Relaxed crystal structures

Pd8Bi2Sb (C2/m), relaxed in r2SCAN:
{"group": "C2/m", "cell": {"a": 15.063, "b": 4.271, "c": 6.231, "beta": 106.16}, "sites": [["Pd", "4i", 0.0837, 0, 0.4409], ["Pd", "4i", 0.1676, 0, 0.9214], ["Pd", "4i", 0.3453, 0, 0.7952], ["Pd", "4i", 0.4697, 0, 0.2474], ["Bi", "4i", 0.3004, 0, 0.3356], ["Sb", "2a", 0, 0, 0]]}

Pd8Al2Sb (C2/m), relaxed in r2SCAN:
{"group": "C2/m", "cell": {"a": 14.101, "b": 4.077, "c": 6.2, "beta": 108.82}, "sites": [["Pd", "4i", 0.1006, 0, 0.4699], ["Pd", "4i", 0.1753, 0, 0.9394], ["Pd", "4i", 0.323, 0, 0.7406], ["Pd", "4i", 0.4658, 0, 0.2545], ["Al", "4i", 0.299, 0, 0.3272], ["Sb", "2a", 0, 0, 0]]}

Pd8SbAs2 (C2/m), relaxed in r2SCAN:
{"group": "C2/m", "cell": {"a": 14.671, "b": 4.069, "c": 6.34, "beta": 112.63}, "sites": [["Pd", "4i", 0.0928, 0, 0.466], ["Pd", "4i", 0.1758, 0, 0.9544], ["Pd", "4i", 0.3118, 0, 0.7038], ["Pd", "4i", 0.4662, 0, 0.2345], ["As", "4i", 0.3158, 0, 0.3196], ["Sb", "2a", 0, 0, 0]]}

Pd8Zn2Sb (C2/m), relaxed in r2SCAN:
{"group": "C2/m", "cell": {"a": 13.844, "b": 4.097, "c": 6.122, "beta": 106.48}, "sites": [["Pd", "4i", 0.0997, 0, 0.4648], ["Pd", "4i", 0.1784, 0, 0.9264], ["Pd", "4i", 0.3437, 0, 0.7795], ["Pd", "4i", 0.4588, 0, 0.2638], ["Zn", "4i", 0.282, 0, 0.3464], ["Sb", "2a", 0, 0, 0]]}

Mg2Pd8Sb (C2/m), relaxed in r2SCAN:
{"group": "C2/m", "cell": {"a": 14.161, "b": 4.13, "c": 6.075, "beta": 104.04}, "sites": [["Mg", "4i", 0.281, 0, 0.3459], ["Pd", "4i", 0.0942, 0, 0.4554], ["Pd", "4i", 0.1764, 0, 0.9158], ["Pd", "4i", 0.3492, 0, 0.7963], ["Pd", "4i", 0.4603, 0, 0.2656], ["Sb", "2a", 0, 0, 0]]}
